Relaxed structures: LaMn2SiN

Films of LaMn2SiN with (100) faces were cut to different thicknesses. Each has the bulk's composition, and bare surfaces. Indices refer to the conventional cell of the ordered crystal (Cmcm). The in-plane lattice was held at the bulk's, and all atoms relaxed.

The (100) surface of LaMn2SiN (Cmcm), 3.8 Å film, spin-polarized, not the ground state, relaxed in PBEsol:
20
Lattice="6.9406 0 0 0 10.634 0 0 0 14.9037" pbc="T T F"
La 1.735 0.65 6.312
La 5.205 9.984 6.312
Si 5.205 2.522 6.374
Si 1.735 8.112 6.374
Mn 0.396 3.611 6.772
Mn 3.075 3.611 6.772
Mn 3.866 7.023 6.772
Mn 6.545 7.023 6.772
N 0 5.317 7.06
N 3.47 5.317 7.06
N 0 0 7.843
N 3.47 0 7.843
Mn 3.866 1.706 8.132
Mn 6.545 1.706 8.132
Mn 0.396 8.928 8.132
Mn 3.075 8.928 8.132
Si 1.735 2.795 8.53
Si 5.205 7.839 8.53
La 5.205 4.667 8.592
La 1.735 5.967 8.592

The (100) surface of LaMn2SiN (Cmcm), 5.7 Å film, spin-polarized, not the ground state, relaxed in PBEsol:
30
Lattice="6.9406 0 0 0 10.634 0 0 0 16.8075" pbc="T T F"
La 1.735 0.616 6.554
Si 5.205 2.38 6.566
Mn 0.379 3.592 6.6
Mn 3.091 3.592 6.6
N 0 5.317 6.562
N 3.47 5.317 6.562
Mn 3.849 7.042 6.6
Mn 6.562 7.042 6.6
Si 1.735 8.254 6.566
La 5.205 10.018 6.554
N 0 0 8.404
N 3.47 0 8.404
Mn 3.855 1.747 8.404
Mn 6.556 1.747 8.404
Si 1.735 2.847 8.404
La 5.205 4.82 8.404
La 1.735 5.814 8.404
Si 5.205 7.787 8.404
Mn 0.385 8.887 8.404
Mn 3.085 8.887 8.404
Si 5.205 2.38 10.242
Mn 0.379 3.592 10.207
Mn 3.091 3.592 10.207
N 0 5.317 10.246
N 3.47 5.317 10.246
Mn 3.849 7.042 10.207
Mn 6.562 7.042 10.207
Si 1.735 8.254 10.242
La 1.735 0.616 10.253
La 5.205 10.018 10.253

The (100) surface of LaMn2SiN (Cmcm), 7.6 Å film, spin-polarized, not the ground state, relaxed in PBEsol:
40
Lattice="6.9406 0 0 0 10.634 0 0 0 18.7112" pbc="T T F"
La 1.735 0.641 6.522
Si 5.205 2.393 6.523
Si 1.735 8.241 6.523
La 5.205 9.993 6.522
Mn 0.384 3.587 6.632
Mn 3.086 3.587 6.632
N 0 5.317 6.644
N 3.47 5.317 6.644
Mn 3.855 7.047 6.632
Mn 6.556 7.047 6.632
N 0 0 8.277
N 3.47 0 8.277
Mn 3.858 1.758 8.355
Mn 6.552 1.758 8.355
La 5.205 4.822 8.448
La 1.735 5.812 8.448
Mn 0.388 8.876 8.355
Mn 3.082 8.876 8.355
Si 1.735 2.865 8.496
Si 5.205 7.769 8.496
Si 5.205 2.452 10.216
Si 1.735 8.182 10.216
La 1.735 0.495 10.263
La 5.205 10.139 10.263
Mn 0.388 3.559 10.356
Mn 3.082 3.559 10.356
N 0 5.317 10.434
N 3.47 5.317 10.434
Mn 3.858 7.075 10.356
Mn 6.552 7.075 10.356
N 0 0 12.068
N 3.47 0 12.068
Mn 3.855 1.73 12.079
Mn 6.556 1.73 12.079
Mn 0.384 8.904 12.079
Mn 3.086 8.904 12.079
Si 1.735 2.924 12.188
La 5.205 4.676 12.19
La 1.735 5.958 12.19
Si 5.205 7.71 12.188
